Relaxed crystal structures

Rb5CuAs2 (P63/mmc), relaxed in r2SCAN+rVV10:
{"group": "P6_3/mmc", "cell": {"a": 5.948, "c": 19.15}, "sites": [["Rb", "2c", "1/3", "2/3", 0.25], ["Rb", "4e", 0, 0, 0.1493], ["Rb", "4f", "1/3", "2/3", 0.0499], ["Cu", "2d", "1/3", "2/3", 0.75], ["As", "4f", "1/3", "2/3", 0.6295]]}

Rb2PtAs2 (Cmcm), relaxed in r2SCAN+rVV10:
{"group": "Cmcm", "cell": {"a": 10.627, "b": 8.07, "c": 6.736}, "sites": [["Rb", "8g", 0.1997, 0.5606, 0.25], ["Pt", "4c", 0, 0.955, 0.25], ["As", "8f", 0, 0.22, 0.0511]]}

Rb2AuAs (Cmcm), relaxed in r2SCAN+rVV10:
{"group": "Cmcm", "cell": {"a": 10.356, "b": 7.693, "c": 6.42}, "sites": [["Rb", "8g", 0.1706, 0.6532, 0.25], ["Au", "4a", 0, 0, 0], ["As", "4c", 0, 0.249, 0.25]]}

Rb2PdAs2 (Cmcm), relaxed in r2SCAN+rVV10:
{"group": "Cmcm", "cell": {"a": 6.701, "b": 14.6, "c": 6.137}, "sites": [["Rb", "4c", 0, 0.2065, 0.25], ["Rb", "4c", 0, 0.5858, 0.25], ["Pd", "4a", 0, 0, 0], ["As", "8g", 0.1795, 0.8921, 0.25]]}

Rb2NiAs2 (Cmcm), relaxed in r2SCAN+rVV10:
{"group": "Cmcm", "cell": {"a": 6.809, "b": 14.085, "c": 5.884}, "sites": [["Rb", "4c", 0, 0.2086, 0.25], ["Rb", "4c", 0, 0.5948, 0.25], ["Ni", "4a", 0, 0, 0], ["As", "8g", 0.1775, 0.9032, 0.25]]}

Rb2As3 (Fmmm), relaxed in r2SCAN+rVV10:
{"group": "Fmmm", "cell": {"a": 9.055, "b": 15.096, "c": 10.104}, "sites": [["Rb", "8f", 0.25, 0.25, 0.25], ["Rb", "8i", 0, 0, 0.2636], ["As", "8h", 0, 0.159, 0], ["As", "16o", 0.2282, 0.0791, 0]]}

Rb2TiAs2 (Ibam), relaxed in r2SCAN+rVV10:
{"group": "Ibam", "cell": {"a": 7.416, "b": 13.792, "c": 6.549}, "sites": [["Rb", "8j", 0.1473, 0.348, 0], ["Ti", "4a", 0, 0, 0.25], ["As", "8j", 0.175, 0.096, 0]]}

Rb2ZrAs2 (Ibam), relaxed in r2SCAN:
{"group": "Ibam", "cell": {"a": 7.676, "b": 13.954, "c": 6.947}, "sites": [["Rb", "8j", 0.1405, 0.347, 0], ["Zr", "4a", 0, 0, 0.25], ["As", "8j", 0.1836, 0.0976, 0]]}

Rb2ZrAs2 (Ibam), relaxed in r2SCAN+rVV10:
{"group": "Ibam", "cell": {"a": 7.598, "b": 13.853, "c": 6.912}, "sites": [["Rb", "8j", 0.1401, 0.3469, 0], ["Zr", "4a", 0, 0, 0.25], ["As", "8j", 0.1853, 0.0985, 0]]}

Rb2ZrAs2 (P-4m2), relaxed in r2SCAN+rVV10:
{"group": "P-4m2", "cell": {"a": 4.415, "c": 8.19}, "sites": [["Rb", "2g", 0, 0.5, 0.6369], ["Zr", "1a", 0, 0, 0], ["As", "2g", 0, 0.5, 0.1786]]}

Rb2ZrAs2 (P42/mcm), relaxed in r2SCAN+rVV10:
{"group": "P4_2/mcm", "cell": {"a": 7.211, "c": 6.944}, "sites": [["Rb", "4j", 0.3151, 0.3151, 0.5], ["Zr", "2b", 0, 0, 0.25], ["As", "4i", 0.1926, 0.1926, 0]]}
